Relaxed structures: WSi2N4 on PtTe2

In the stack, the two sheets are strained by up to about 3% to share a cell.

The stack (N28Pt4Si14Te8W7), relaxed in r2SCAN+rVV10:
61
Lattice="7.7917 0 0 -3.8958 6.7478 0 0 0 27.3249" pbc="T T F"
Te 0 2.25 6.966
Te 3.894 2.249 6.965
Te -1.948 5.624 6.965
Te 1.949 5.622 6.966
Pt 0 0.001 8.408
Pt 3.896 0 8.405
Pt 1.948 3.373 8.409
Pt 5.843 3.374 8.403
Te 1.951 1.121 9.845
Te 5.843 1.128 9.845
Te -0.005 4.497 9.839
Te 3.897 4.501 9.844
N 3.652 0.812 13.38
N 0.864 1.779 13.384
N 5.875 2.743 13.38
N 3.09 3.701 13.386
N 0.312 4.67 13.395
N -2.471 5.633 13.379
N 2.537 6.594 13.383
Si 1.98 0.492 13.853
Si -0.805 1.455 13.856
Si 4.206 2.419 13.857
Si 1.423 3.383 13.862
Si -1.359 4.348 13.858
Si 3.65 5.31 13.855
Si 0.868 6.276 13.86
N 1.98 0.492 15.593
N -0.805 1.455 15.595
N 4.206 2.419 15.595
N 1.424 3.382 15.599
N -1.36 4.347 15.596
N 3.65 5.31 15.594
N 0.867 6.277 15.597
W 0.31 0.17 16.838
W 5.319 1.134 16.841
W 2.537 2.098 16.84
W -0.247 3.062 16.84
W 4.763 4.026 16.84
W 1.98 4.99 16.841
W -0.803 5.954 16.84
N 1.979 0.491 18.083
N -0.803 1.455 18.083
N 4.206 2.419 18.084
N 1.424 3.383 18.084
N -1.36 4.347 18.084
N 3.65 5.312 18.083
N 0.866 6.276 18.084
Si 1.979 0.492 19.823
Si -0.804 1.455 19.823
Si 4.206 2.419 19.823
Si 1.423 3.383 19.823
Si -1.36 4.348 19.823
Si 3.649 5.312 19.823
Si 0.866 6.275 19.823
N 3.649 0.813 20.298
N 0.866 1.777 20.298
N 5.876 2.741 20.298
N 3.093 3.705 20.298
N 0.31 4.668 20.298
N -2.473 5.633 20.298
N 2.536 6.596 20.298
